Relaxed crystal structures

Ca3WO6 (P21/c), relaxed in r2SCAN+U:
{"group": "P2_1/n", "cell": {"a": 5.53, "b": 5.814, "c": 7.994, "beta": 90.31}, "sites": [["W", "2a", 0, 0, 0], ["Ca", "2d", 0, 0, 0.5], ["Ca", "4e", 0.5166, 0.9418, 0.2431], ["O", "4e", 0.1159, 0.0549, 0.2246], ["O", "4e", 0.7163, 0.1755, 0.0504], ["O", "4e", 0.1671, 0.2749, 0.9278]]}

Ca2WO5 (Pna21), relaxed in r2SCAN+U:
{"group": "Pna2_1", "cell": {"a": 7.222, "b": 10.329, "c": 5.45}, "sites": [["W", "4a", 0.1904, 0.0602, 0.25], ["Ca", "4a", 0.0102, 0.2331, 0.7388], ["Ca", "4a", 0.1883, 0.4175, 0.2607], ["O", "4a", 0.9557, 0.0187, 0.0239], ["O", "4a", 0.3001, 0.1238, -0.036], ["O", "4a", 0.3851, 0.0756, 0.4569], ["O", "4a", 0.064, 0.2122, 0.3092], ["O", "4a", 0.2519, 0.8817, 0.1699]]}

Ca2WO5 (P21), relaxed in r2SCAN+U:
{"group": "P2_1", "cell": {"a": 7.49, "b": 5.291, "c": 11.045, "beta": 108.94}, "sites": [["Ca", "2a", 0.1508, 0.0786, 0.0638], ["Ca", "2a", 0.8429, 0.9289, 0.4362], ["Ca", "2a", 0.3477, 0.516, 0.8803], ["Ca", "2a", 0.6632, 0.4921, 0.6186], ["W", "2a", 0.0196, 0.0094, 0.7496], ["W", "2a", 0.5184, 0.9973, 0.75], ["O", "2a", 0.009, 0.2349, 0.3649], ["O", "2a", 0.9959, 0.7675, 0.1365], ["O", "2a", 0.112, 0.7076, 0.3945], ["O", "2a", 0.887, 0.2954, 0.1066], ["O", "2a", 0.2546, 0.1346, 0.75], ["O", "2a", 0.7514, 0.8712, 0.7488], ["O", "2a", 0.3931, 0.6994, 0.6786], ["O", "2a", 0.6068, 0.3106, 0.8234], ["O", "2a", 0.4467, 0.159, 0.5843], ["O", "2a", 0.5582, 0.8508, 0.9171]]}

Ca3WO6 (Pc), relaxed in r2SCAN+U:
{"group": "Pc", "cell": {"a": 5.615, "b": 5.792, "c": 16.109, "beta": 90.14}, "sites": [["W", "2a", 0, 0.0156, 0], ["W", "2a", 0.4953, 0.5033, 0.2465], ["Ca", "2a", 0.4946, 0.5003, -0.0039], ["Ca", "2a", 0.0008, 0.0065, 0.245], ["Ca", "2a", 0.5098, 0.9574, 0.1152], ["Ca", "2a", 0.9844, 0.4538, 0.1156], ["Ca", "2a", 0.5021, 0.0604, 0.3605], ["Ca", "2a", -0.0021, 0.563, 0.3585], ["O", "2a", 0.1143, 0.0583, 0.1134], ["O", "2a", 0.8984, 0.026, 0.8862], ["O", "2a", 0.7259, 0.2023, 0.034], ["O", "2a", 0.2847, 0.8525, 0.9776], ["O", "2a", 0.1487, 0.3156, 0.9803], ["O", "2a", 0.817, 0.7534, 0.0304], ["O", "2a", 0.6074, 0.4582, 0.3607], ["O", "2a", 0.3891, 0.5565, 0.1365], ["O", "2a", 0.2216, 0.3215, 0.2766], ["O", "2a", 0.7837, 0.6716, 0.2249], ["O", "2a", 0.6539, 0.2158, 0.2198], ["O", "2a", 0.3232, 0.7738, 0.283]]}
